Relaxed crystal structures

BaPtCdIn2 (I4mm), relaxed in r2SCAN:
{"group": "I4mm", "cell": {"a": 4.739, "c": 11.913}, "sites": [["Ba", "2a", 0, 0, 0], ["Pt", "2a", 0, 0, 0.3761], ["Cd", "2a", 0, 0, 0.6049], ["In", "4b", 0, 0.5, 0.2612]]}

In2Ga3 (I4mm), relaxed in r2SCAN:
{"group": "I4mm", "cell": {"a": 4.349, "c": 11.962}, "sites": [["In", "2a", 0, 0, 0], ["Ga", "2a", 0, 0, 0.3998], ["In", "2a", 0, 0, 0.6241], ["Ga", "4b", 0, 0.5, 0.2765]]}

ZnInGa3 (I4mm), relaxed in r2SCAN:
{"group": "I4mm", "cell": {"a": 4.091, "c": 11.606}, "sites": [["In", "2a", 0, 0, 0], ["Ga", "2a", 0, 0, 0.3858], ["Zn", "2a", 0, 0, 0.5988], ["Ga", "4b", 0, 0.5, 0.2408]]}

InGa3Al (I4mm), relaxed in r2SCAN:
{"group": "I4mm", "cell": {"a": 4.194, "c": 11.528}, "sites": [["In", "2a", 0, 0, 0], ["Ga", "2a", 0, 0, 0.3854], ["Al", "2a", 0, 0, 0.6041], ["Ga", "4b", 0, 0.5, 0.2458]]}

ZnInGa2Sn (I4mm), relaxed in r2SCAN:
{"group": "I4mm", "cell": {"a": 4.318, "c": 11.856}, "sites": [["In", "2a", 0, 0, 0], ["Sn", "2a", 0, 0, 0.3725], ["Zn", "2a", 0, 0, 0.5969], ["Ga", "4b", 0, 0.5, 0.2189]]}

CdInGa3 (I4mm), relaxed in r2SCAN:
{"group": "I4mm", "cell": {"a": 4.13, "c": 12.557}, "sites": [["In", "2a", 0, 0, 0], ["Ga", "2a", 0, 0, 0.4055], ["Cd", "2a", 0, 0, 0.6194], ["Ga", "4b", 0, 0.5, 0.2737]]}

ZnInGaAl2 (I4mm), relaxed in r2SCAN:
{"group": "I4mm", "cell": {"a": 4.101, "c": 11.335}, "sites": [["In", "2a", 0, 0, 0], ["Ga", "2a", 0, 0, 0.3818], ["Zn", "2a", 0, 0, 0.5962], ["Al", "4b", 0, 0.5, 0.2378]]}

BaInSn3 (I4mm), relaxed in r2SCAN:
{"group": "I4mm", "cell": {"a": 5.476, "c": 10.677}, "sites": [["Ba", "2a", 0, 0, 0], ["Sn", "2a", 0, 0, 0.3675], ["In", "2a", 0, 0, 0.6364], ["Sn", "4b", 0, 0.5, 0.2503]]}

In3PbBi (I4mm), relaxed in r2SCAN:
{"group": "I4mm", "cell": {"a": 5.605, "c": 10.798}, "sites": [["In", "2a", 0, 0, 0], ["Bi", "2a", 0, 0, 0.357], ["Pb", "2a", 0, 0, 0.6354], ["In", "4b", 0, 0.5, 0.2388]]}

CuInGa3 (I4mm), relaxed in r2SCAN:
{"group": "I4mm", "cell": {"a": 3.924, "c": 11.591}, "sites": [["In", "2a", 0, 0, 0], ["Ga", "2a", 0, 0, 0.3774], ["Cu", "2a", 0, 0, 0.5855], ["Ga", "4b", 0, 0.5, 0.2224]]}

HgInGa3 (I4mm), relaxed in r2SCAN:
{"group": "I4mm", "cell": {"a": 4.241, "c": 12.04}, "sites": [["In", "2a", 0, 0, 0], ["Ga", "2a", 0, 0, 0.3913], ["Hg", "2a", 0, 0, 0.6103], ["Ga", "4b", 0, 0.5, 0.2639]]}
